Relaxed structures: R3m Ga3PO7(11-20) on 4H SiC(10-10)

2 cells of Ga3PO7(11-20) on 2 of SiC(10-10), with [1-102] along [1-210]; the film is strained by +5.0% and −3.9% in the plane and −0.3% along its normal. The learned potential PET-MAD placed the film on the substrate, for up to three pairs of terminations. DFT then relaxed up to 6 Å on each side of the interface, with the rest of the substrate held and the rest of the film rigid, and the same atoms of each slab alone.

The interface (56 C, 30 Ga, 70 O, 10 P and 56 Si atoms), relaxed in r2SCAN+rVV10:
222
Lattice="-6.1479 0 0 -3.074 -10.0628 0 0 0 51.2" pbc="T T F"
C -7.686 -9.369 6.662
C -4.612 -9.369 6.662
Si -7.686 -7.664 6.724
Si -4.612 -7.664 6.724
C -6.15 -6.804 7.281
C -3.076 -6.804 7.281
Si -6.15 -0.078 7.271
Si -3.076 -0.078 7.271
C -6.15 -1.869 7.508
C -3.076 -1.869 7.508
Si -6.15 -4.997 7.577
Si -3.076 -4.997 7.577
Si -4.613 -2.442 8.243
Si -1.539 -2.442 8.243
C -4.612 -4.374 8.315
C -1.538 -4.374 8.315
C -6.149 -9.436 9.189
C -3.075 -9.436 9.189
Si -6.148 -7.596 9.224
Si -3.074 -7.596 9.224
C -7.686 -6.894 10.047
C -4.612 -6.894 10.047
Si -7.686 -10.061 10.059
Si -4.612 -10.061 10.059
Si -4.611 -5.016 10.119
Si -1.537 -5.016 10.119
C -4.612 -1.884 10.096
C -1.538 -1.884 10.096
C -6.149 -4.399 10.964
C -3.075 -4.399 10.964
Si -6.148 -2.484 10.958
Si -3.074 -2.484 10.958
C -7.685 -9.438 11.853
C -4.611 -9.438 11.853
Si -7.685 -7.546 11.853
Si -4.611 -7.546 11.853
Si -6.148 -10.062 12.741
Si -3.074 -10.062 12.741
C -6.148 -6.916 12.741
C -3.074 -6.916 12.741
Si -6.148 -5.03 12.741
Si -3.074 -5.03 12.741
C -6.148 -1.884 12.741
C -3.074 -1.884 12.741
C -4.611 -4.407 13.628
C -1.537 -4.407 13.628
Si -4.611 -2.515 13.628
Si -1.537 -2.515 13.628
C -6.148 -9.438 14.515
C -3.074 -9.438 14.515
Si -6.148 -7.546 14.515
Si -3.074 -7.546 14.515
Si -7.685 -10.062 15.403
Si -4.611 -10.062 15.403
C -7.685 -6.916 15.403
C -4.611 -6.916 15.403
Si -4.611 -5.03 15.403
Si -1.537 -5.03 15.403
C -4.611 -1.884 15.403
C -1.537 -1.884 15.403
C -6.148 -4.407 16.29
C -3.074 -4.407 16.29
Si -6.148 -2.515 16.29
Si -3.074 -2.515 16.29
C -7.685 -9.438 17.178
C -4.611 -9.438 17.178
Si -7.685 -7.546 17.178
Si -4.611 -7.546 17.178
Si -6.148 -10.062 18.065
Si -3.074 -10.062 18.065
C -6.148 -6.916 18.065
C -3.074 -6.916 18.065
Si -6.148 -5.03 18.065
Si -3.074 -5.03 18.065
C -6.148 -1.884 18.065
C -3.074 -1.884 18.065
C -4.611 -4.407 18.952
C -1.537 -4.407 18.952
Si -4.611 -2.515 18.952
Si -1.537 -2.515 18.952
Si -6.149 -7.551 19.848
Si -3.073 -7.556 19.829
C -6.149 -9.45 19.869
C -3.067 -9.441 19.857
C -7.7 -6.937 20.704
C -4.598 -6.93 20.691
Si -7.69 -5.065 20.716
Si -4.607 -5.062 20.715
C -4.619 -1.873 20.727
C -1.526 -1.88 20.732
Si -7.69 -10.038 20.789
Si -4.598 -10.042 20.763
C -3.074 -4.38 21.547
C -6.15 -4.47 21.557
Si -6.14 -2.529 21.634
Si -3.079 -2.508 21.57
C -4.598 -9.37 22.547
Si -4.569 -7.442 22.523
C -7.678 -9.354 22.648
Si -7.729 -7.425 22.554
C -6.14 -6.576 23.097
Si -3.09 -5.033 23.275
C -3.07 -1.876 23.332
Si -6.108 -10.046 23.421
C -3.09 -6.839 23.406
C -6.147 -1.822 23.39
Si -3.092 -9.937 23.537
Si -1.536 -2.581 24.152
Si -4.605 -2.478 24.186
Si -6.144 -5.253 24.349
C -1.647 -4.393 24.372
C -4.535 -4.303 24.361
O -3.322 -9.446 25.181
O -1.562 -1.94 25.64
Ga -3.131 -4.778 25.687
O -4.556 -1.647 25.728
Ga -2.114 -0.013 25.665
O -6.064 -6.025 25.891
Ga -3.038 -7.957 26.631
O -4.951 -8.12 26.83
O -7.341 -8.012 26.753
P -6.136 -7.099 26.956
O -3.204 -6.01 27.062
P -4.677 -2.281 27.125
O -3.451 -3.279 27.203
O -5.932 -3.113 27.247
Ga -1.568 -2.482 27.441
O -2.105 -0.657 27.457
O -6.051 -6.436 28.33
O -4.57 -1.294 28.259
O -3.046 -8.993 28.451
Ga -3.269 -4.916 28.619
O -1.636 -4.02 28.652
Ga -4.699 -9.662 28.82
Ga -7.875 -9.888 29.411
Ga -6.357 -4.908 29.414
O -6.232 -9.021 29.528
O -4.672 -4.127 29.539
O -2.806 -6.298 29.748
O -1.256 -1.229 29.755
O -8.085 -8.231 31.002
O -4.322 -7.872 31.007
Ga -6.155 -7.847 31.003
P -3.032 -7.097 31.006
O -6.44 -5.929 31.004
O -6.548 -3.2 31.002
Ga -4.618 -2.815 31.003
O -2.785 -2.84 31.007
P -1.495 -2.065 31.006
O -4.903 -0.898 31.004
O -2.839 -6.281 32.268
O -1.302 -1.249 32.268
Ga -7.898 -9.882 32.546
O -6.225 -9.061 32.51
Ga -6.361 -4.851 32.546
O -4.688 -4.03 32.51
Ga -4.825 -9.881 33.394
O -3.151 -9.064 33.43
Ga -3.288 -4.85 33.394
O -1.614 -4.032 33.43
O -5.918 -6.274 33.68
O -4.381 -1.242 33.68
O -5.011 -8.231 34.933
O -7.396 -7.872 34.938
Ga -3.081 -7.847 34.935
P -6.106 -7.097 34.938
O -3.366 -5.929 34.935
O -3.474 -3.2 34.933
O -5.859 -2.84 34.938
Ga -1.544 -2.815 34.935
P -4.569 -2.065 34.938
O -1.829 -0.898 34.935
O -5.913 -6.281 36.2
O -4.376 -1.249 36.2
O -3.151 -9.061 36.441
O -1.614 -4.03 36.441
Ga -4.824 -9.882 36.478
Ga -3.287 -4.851 36.478
Ga -7.899 -9.881 37.325
Ga -6.362 -4.85 37.325
O -6.225 -9.064 37.362
O -4.688 -4.032 37.362
O -2.844 -6.274 37.611
O -1.307 -1.242 37.611
O -8.085 -8.231 38.865
O -4.322 -7.872 38.87
Ga -6.155 -7.847 38.866
P -3.032 -7.097 38.869
O -6.44 -5.929 38.867
O -6.548 -3.2 38.865
Ga -4.618 -2.815 38.866
O -2.785 -2.84 38.87
P -1.495 -2.065 38.869
O -4.903 -0.898 38.867
O -2.758 -6.245 40.079
O -1.222 -1.214 40.079
O -6.251 -9.089 40.361
O -4.715 -4.058 40.361
Ga -7.956 -9.864 40.452
Ga -6.419 -4.833 40.452
Ga -4.785 -9.877 41.15
Ga -3.249 -4.846 41.15
O -3.188 -8.932 41.398
O -1.651 -3.901 41.398
O -6.364 -6.21 41.69
O -4.827 -1.179 41.69
O -3.512 -6.016 42.569
O -1.975 -0.984 42.569
O -5.47 -8.128 42.885
O -3.933 -3.096 42.885
Ga -3.201 -7.907 43.08
P -6.277 -6.786 43.109
Ga -1.664 -2.876 43.08
P -4.74 -1.754 43.109
O -7.618 -7.28 43.67
O -6.081 -2.248 43.67
Ga -5.386 -9.817 43.912
Ga -3.849 -4.786 43.912
O -5.564 -5.804 44.094
O -4.027 -0.772 44.094
O -3.775 -9.093 44.405
O -2.238 -4.061 44.405

The strained slab of R3m Ga3PO7(11-20) alone (30 Ga, 70 O and 10 P atoms), relaxed in r2SCAN+rVV10:
110
Lattice="-6.1479 0 0 -3.074 -10.0628 0 0 0 33.6" pbc="T T F"
O -3.544 -8.948 7.297
O -1.387 -3.608 7.307
Ga -5.024 -9.883 7.737
O -3.568 -0.802 7.659
O -6.468 -6.301 7.877
Ga -1.788 -5.173 7.921
O -5.504 -2.259 8.431
P -4.152 -1.712 8.816
Ga -3.21 -7.971 8.863
O -3.154 -5.935 8.882
Ga -1.177 -2.644 8.865
O -5.214 -8.25 8.962
P -6.317 -7.178 9.135
O -3.226 -2.931 9.102
O -1.462 -0.841 9.176
O -7.555 -8.022 9.287
O -4.186 -0.907 10.13
O -1.366 -4.088 10.231
O -5.869 -6.361 10.336
Ga -3.198 -4.668 10.412
O -3.27 -8.922 10.566
Ga -4.858 -9.835 10.667
Ga -7.936 -9.723 11.345
O -4.626 -3.918 11.342
Ga -6.25 -4.82 11.361
O -6.217 -8.988 11.507
O -2.816 -6.106 11.666
O -1.194 -1.187 11.656
O -8.049 -8.117 12.912
O -4.285 -7.758 12.916
Ga -6.119 -7.733 12.913
P -2.996 -6.983 12.916
O -6.404 -5.815 12.914
O -6.512 -3.086 12.912
Ga -4.582 -2.702 12.913
O -2.749 -2.727 12.916
P -1.459 -1.952 12.916
O -4.867 -0.784 12.914
O -2.803 -6.167 14.178
O -1.266 -1.136 14.178
O -6.189 -8.947 14.42
O -4.652 -3.916 14.42
Ga -7.862 -9.768 14.456
Ga -6.325 -4.737 14.456
Ga -4.788 -9.767 15.304
O -3.114 -8.95 15.34
Ga -3.251 -4.736 15.304
O -1.577 -3.919 15.34
O -5.882 -6.16 15.59
O -4.345 -1.129 15.59
O -4.975 -8.117 16.843
O -7.36 -7.758 16.848
Ga -3.045 -7.733 16.845
P -6.07 -6.983 16.848
O -3.33 -5.815 16.845
O -3.438 -3.086 16.843
O -5.822 -2.727 16.848
Ga -1.508 -2.702 16.845
P -4.533 -1.952 16.848
O -1.793 -0.784 16.845
O -5.877 -6.167 18.11
O -4.34 -1.136 18.11
Ga -4.788 -9.768 18.388
O -3.115 -8.947 18.351
Ga -3.251 -4.737 18.388
O -1.578 -3.916 18.351
Ga -7.862 -9.767 19.235
Ga -6.325 -4.736 19.235
O -6.188 -8.95 19.271
O -4.651 -3.919 19.271
O -2.808 -6.16 19.521
O -1.271 -1.129 19.521
O -8.049 -8.117 20.775
O -4.285 -7.758 20.779
Ga -6.119 -7.733 20.776
P -2.996 -6.983 20.779
O -6.404 -5.815 20.777
O -6.512 -3.086 20.775
Ga -4.582 -2.702 20.776
O -2.749 -2.727 20.779
P -1.459 -1.952 20.779
O -4.867 -0.784 20.777
O -2.722 -6.131 21.989
O -1.185 -1.1 21.989
O -6.215 -8.976 22.271
O -4.678 -3.944 22.271
Ga -7.92 -9.751 22.362
Ga -6.383 -4.719 22.362
Ga -4.749 -9.764 23.06
Ga -3.212 -4.732 23.06
O -3.152 -8.819 23.307
O -1.615 -3.787 23.307
O -6.328 -6.096 23.599
O -4.791 -1.065 23.599
O -3.476 -5.902 24.478
O -1.939 -0.87 24.478
O -5.434 -8.014 24.794
O -3.897 -2.982 24.794
Ga -3.164 -7.794 24.99
P -6.24 -6.672 25.019
Ga -1.627 -2.762 24.99
P -4.703 -1.641 25.019
O -7.582 -7.166 25.58
O -6.045 -2.135 25.58
Ga -5.35 -9.704 25.822
Ga -3.813 -4.672 25.822
O -5.528 -5.69 26.004
O -3.991 -0.659 26.004
O -3.739 -8.979 26.315
O -2.202 -3.948 26.315

The interface (56 C, 30 Ga, 70 O, 10 P and 56 Si atoms), relaxed in r2SCAN+rVV10:
222
Lattice="-6.1479 0 0 -3.074 -10.0628 0 0 0 51.2" pbc="T T F"
C -7.686 -9.369 6.831
C -4.612 -9.369 6.831
Si -7.686 -7.664 6.892
Si -4.612 -7.664 6.892
C -6.15 -6.804 7.449
C -3.076 -6.804 7.449
Si -6.15 -0.078 7.44
Si -3.076 -0.078 7.44
Si -6.15 -4.997 7.746
Si -3.076 -4.997 7.746
C -6.15 -1.869 7.677
C -3.076 -1.869 7.677
Si -4.613 -2.442 8.411
Si -1.539 -2.442 8.411
C -4.612 -4.374 8.483
C -1.538 -4.374 8.483
C -6.149 -9.436 9.357
C -3.075 -9.436 9.357
Si -6.148 -7.596 9.392
Si -3.074 -7.596 9.392
Si -7.686 -10.061 10.228
Si -4.612 -10.061 10.228
C -7.686 -6.894 10.216
C -4.612 -6.894 10.216
Si -4.611 -5.016 10.288
Si -1.537 -5.016 10.288
C -4.612 -1.884 10.265
C -1.538 -1.884 10.265
C -6.149 -4.399 11.133
C -3.075 -4.399 11.133
Si -6.148 -2.484 11.126
Si -3.074 -2.484 11.126
C -7.685 -9.438 12.022
C -4.611 -9.438 12.022
Si -7.685 -7.546 12.022
Si -4.611 -7.546 12.022
Si -6.148 -10.062 12.909
Si -3.074 -10.062 12.909
C -6.148 -6.916 12.909
C -3.074 -6.916 12.909
Si -6.148 -5.03 12.909
Si -3.074 -5.03 12.909
C -6.148 -1.884 12.909
C -3.074 -1.884 12.909
C -4.611 -4.407 13.797
C -1.537 -4.407 13.797
Si -4.611 -2.515 13.797
Si -1.537 -2.515 13.797
C -6.148 -9.438 14.684
C -3.074 -9.438 14.684
Si -6.148 -7.546 14.684
Si -3.074 -7.546 14.684
Si -7.685 -10.062 15.572
Si -4.611 -10.062 15.572
C -7.685 -6.916 15.572
C -4.611 -6.916 15.572
Si -4.611 -5.03 15.572
Si -1.537 -5.03 15.572
C -4.611 -1.884 15.572
C -1.537 -1.884 15.572
C -6.148 -4.407 16.459
C -3.074 -4.407 16.459
Si -6.148 -2.515 16.459
Si -3.074 -2.515 16.459
C -7.685 -9.438 17.346
C -4.611 -9.438 17.346
Si -7.685 -7.546 17.346
Si -4.611 -7.546 17.346
Si -6.148 -10.062 18.234
Si -3.074 -10.062 18.234
C -6.148 -6.916 18.234
C -3.074 -6.916 18.234
Si -6.148 -5.03 18.234
Si -3.074 -5.03 18.234
C -6.148 -1.884 18.234
C -3.074 -1.884 18.234
C -4.611 -4.407 19.121
C -1.537 -4.407 19.121
Si -4.611 -2.515 19.121
Si -1.537 -2.515 19.121
C -6.15 -9.435 20.013
C -3.07 -9.442 20.023
Si -6.167 -7.543 20.015
Si -3.057 -7.548 20.015
C -4.611 -6.912 20.829
Si -7.673 -10.055 20.917
Si -4.609 -5.03 20.89
Si -1.541 -5.042 20.905
C -4.603 -1.88 20.891
C -1.547 -1.888 20.885
Si -1.545 -0.008 20.897
C -7.688 -6.93 20.971
Si -6.147 -2.528 21.735
C -6.144 -4.409 21.771
C -3.08 -4.403 21.789
Si -3.078 -2.512 21.796
Si -4.611 -7.544 22.556
C -7.665 -9.449 22.729
C -4.622 -9.443 22.683
Si -7.697 -7.565 22.843
Si -6.197 -5.052 23.546
C -6.152 -1.896 23.471
Si -6.149 -0.045 23.466
C -6.072 -6.91 23.561
C -3.171 -6.933 23.581
Si -3.034 -5.071 23.558
C -3.068 -1.868 23.6
Si -6.135 -10.052 23.662
C -4.613 -4.423 24.39
C -1.542 -4.407 24.412
Si -1.511 -2.561 24.355
Si -4.631 -2.498 24.436
Ga -4.669 -7.17 25.009
O -3.044 -9.704 25.101
O -6.051 -9.527 25.209
O -4.587 -5.292 25.727
O -1.277 -2.277 25.963
P -3.191 -9.18 26.547
Ga -1.488 -4.262 26.478
Ga -5.546 -1.814 26.5
O -4.347 -8.155 26.603
O -8.045 -8.468 26.901
Ga -6.347 -9.335 27.044
O -7.718 -5.924 27.11
P -4.501 -4.626 27.192
O -5.74 -3.722 27.238
O -3.292 -3.704 27.157
O -0.405 -0.316 27.435
O -3.946 -0.957 27.488
O -4.467 -5.712 28.216
O -6.131 -8.051 28.527
Ga -7.755 -7.022 28.509
O -1.431 -2.779 28.629
Ga -3.083 -2.087 28.647
Ga -4.733 -7.178 29.449
O -3.005 -7.917 29.455
O -4.52 -2.871 29.567
Ga -6.268 -2.244 29.653
O -7.223 -5.727 29.814
O -2.609 -0.648 29.791
P -5.917 -9.894 31.029
O -7.206 -9.119 31.029
Ga -2.892 -9.144 31.026
O -4.822 -8.76 31.024
O -4.714 -6.031 31.026
P -7.454 -4.863 31.029
Ga -4.429 -4.113 31.026
O -2.595 -4.088 31.029
O -6.359 -3.728 31.024
O -6.251 -0.999 31.026
O -7.261 -5.679 32.291
O -2.65 -0.647 32.291
O -2.962 -7.93 32.532
O -4.499 -2.898 32.532
Ga -4.634 -7.109 32.569
Ga -6.171 -2.077 32.569
Ga -7.709 -7.11 33.416
Ga -3.098 -2.078 33.416
O -6.035 -7.927 33.452
O -1.424 -2.896 33.452
O -4.192 -5.686 33.702
O -5.729 -0.654 33.702
P -8.991 -9.894 34.96
Ga -5.966 -9.144 34.957
O -4.132 -9.119 34.96
O -7.896 -8.76 34.956
O -7.788 -6.031 34.958
P -4.38 -4.863 34.96
O -5.669 -4.088 34.96
Ga -1.355 -4.113 34.957
O -3.285 -3.728 34.956
O -3.177 -0.999 34.958
O -4.187 -5.679 36.222
O -5.724 -0.647 36.222
O -6.036 -7.93 36.464
Ga -7.708 -7.109 36.5
O -1.425 -2.898 36.464
Ga -3.097 -2.077 36.5
Ga -4.635 -7.11 37.348
Ga -6.172 -2.078 37.348
O -2.961 -7.927 37.384
O -4.498 -2.896 37.384
O -7.266 -5.686 37.634
O -2.655 -0.654 37.634
P -5.917 -9.894 38.892
O -7.206 -9.119 38.892
Ga -2.892 -9.144 38.889
O -4.822 -8.76 38.887
O -4.714 -6.031 38.889
P -7.454 -4.863 38.892
Ga -4.429 -4.113 38.889
O -2.595 -4.088 38.892
O -6.359 -3.728 38.887
O -6.251 -0.999 38.889
O -7.287 -5.639 40.183
O -2.676 -0.607 40.183
O -2.893 -7.861 40.259
O -4.429 -2.83 40.259
Ga -4.594 -7.135 40.41
Ga -6.131 -2.103 40.41
O -6.018 -7.703 41.441
Ga -7.804 -7.045 41.357
O -1.408 -2.672 41.441
Ga -3.193 -2.014 41.357
O -3.776 -5.881 41.593
O -5.312 -0.849 41.593
O -4.119 -9.31 42.029
O -5.656 -4.279 42.029
P -8.967 -9.868 42.577
P -4.357 -4.837 42.577
Ga -5.905 -9.167 42.724
O -7.907 -8.769 42.708
Ga -1.294 -4.136 42.724
O -3.296 -3.738 42.708
O -7.543 -6.004 42.986
O -2.932 -0.972 42.986
Ga -6.067 -6.669 43.844
Ga -1.456 -1.638 43.844
O -4.645 -5.522 43.945
O -6.182 -0.49 43.945
O -5.736 -8.307 44.325
O -1.125 -3.276 44.325

The strained slab of R3m Ga3PO7(11-20) alone (30 Ga, 70 O and 10 P atoms), relaxed in r2SCAN+rVV10:
110
Lattice="-6.1479 0 0 -3.074 -10.0628 0 0 0 32" pbc="T T F"
O -5.715 -8.352 6.655
O -1.098 -3.315 6.654
O -4.684 -5.534 7
O -6.228 -0.496 7.001
Ga -6.075 -6.72 7.121
Ga -1.468 -1.684 7.118
O -7.556 -6.049 7.975
O -2.948 -1.019 7.979
O -7.918 -8.817 8.247
O -3.303 -3.788 8.242
Ga -5.926 -9.216 8.256
Ga -1.309 -4.184 8.252
P -8.996 -9.901 8.371
P -4.378 -4.874 8.369
O -4.138 -9.336 8.923
O -5.669 -4.309 8.921
O -3.803 -5.931 9.341
O -5.347 -0.896 9.341
O -6.041 -7.743 9.53
O -1.428 -2.717 9.532
Ga -7.815 -7.081 9.6
Ga -3.2 -2.054 9.601
Ga -4.61 -7.173 10.549
Ga -6.146 -2.141 10.549
O -2.904 -7.902 10.68
O -4.441 -2.872 10.678
O -7.3 -5.674 10.767
O -2.69 -0.643 10.767
P -5.933 -9.929 12.063
O -7.223 -9.154 12.064
Ga -2.908 -9.179 12.06
O -4.838 -8.795 12.059
O -4.73 -6.066 12.061
P -7.47 -4.898 12.063
Ga -4.445 -4.148 12.06
O -2.612 -4.123 12.064
O -6.375 -3.764 12.059
O -6.267 -1.034 12.061
O -7.277 -5.714 13.326
O -2.666 -0.682 13.326
O -2.978 -7.965 13.567
Ga -4.651 -7.144 13.603
O -4.515 -2.933 13.567
Ga -6.188 -2.112 13.603
O -6.052 -7.962 14.487
Ga -7.726 -7.145 14.451
O -1.441 -2.931 14.487
Ga -3.115 -2.113 14.451
O -4.209 -5.721 14.737
O -5.745 -0.689 14.737
P -9.007 -9.929 15.995
Ga -5.982 -9.179 15.992
O -4.149 -9.154 15.995
O -7.912 -8.795 15.991
O -7.804 -6.066 15.993
P -4.396 -4.898 15.995
O -5.686 -4.123 15.995
Ga -1.371 -4.148 15.992
O -3.301 -3.764 15.991
O -3.193 -1.034 15.993
O -4.203 -5.714 17.257
O -5.74 -0.682 17.257
O -6.052 -7.965 17.499
Ga -7.725 -7.144 17.535
O -1.441 -2.933 17.499
Ga -3.114 -2.112 17.535
O -2.978 -7.962 18.419
Ga -4.652 -7.145 18.383
O -4.515 -2.931 18.419
Ga -6.189 -2.113 18.383
O -7.282 -5.721 18.669
O -2.671 -0.689 18.669
P -5.933 -9.929 19.927
O -7.223 -9.154 19.927
Ga -2.908 -9.179 19.924
O -4.838 -8.795 19.922
O -4.73 -6.066 19.924
P -7.47 -4.898 19.927
Ga -4.445 -4.148 19.924
O -2.612 -4.123 19.927
O -6.375 -3.764 19.922
O -6.267 -1.034 19.924
O -7.303 -5.674 21.218
O -2.692 -0.643 21.218
O -2.909 -7.896 21.294
O -4.446 -2.865 21.294
Ga -4.61 -7.17 21.444
Ga -6.147 -2.139 21.444
Ga -7.82 -7.08 22.392
Ga -3.209 -2.049 22.392
O -6.035 -7.738 22.476
O -1.424 -2.707 22.476
O -3.792 -5.916 22.628
O -5.329 -0.884 22.628
O -4.135 -9.345 23.064
O -5.672 -4.314 23.064
P -8.984 -9.904 23.612
P -4.373 -4.872 23.612
O -7.924 -8.804 23.743
O -3.313 -3.773 23.743
Ga -5.922 -9.202 23.758
Ga -1.311 -4.171 23.758
O -7.559 -6.039 24.021
O -2.948 -1.007 24.021
Ga -6.084 -6.704 24.879
Ga -1.473 -1.673 24.879
O -4.662 -5.557 24.98
O -6.198 -0.525 24.98
O -5.753 -8.343 25.36
O -1.142 -3.311 25.36
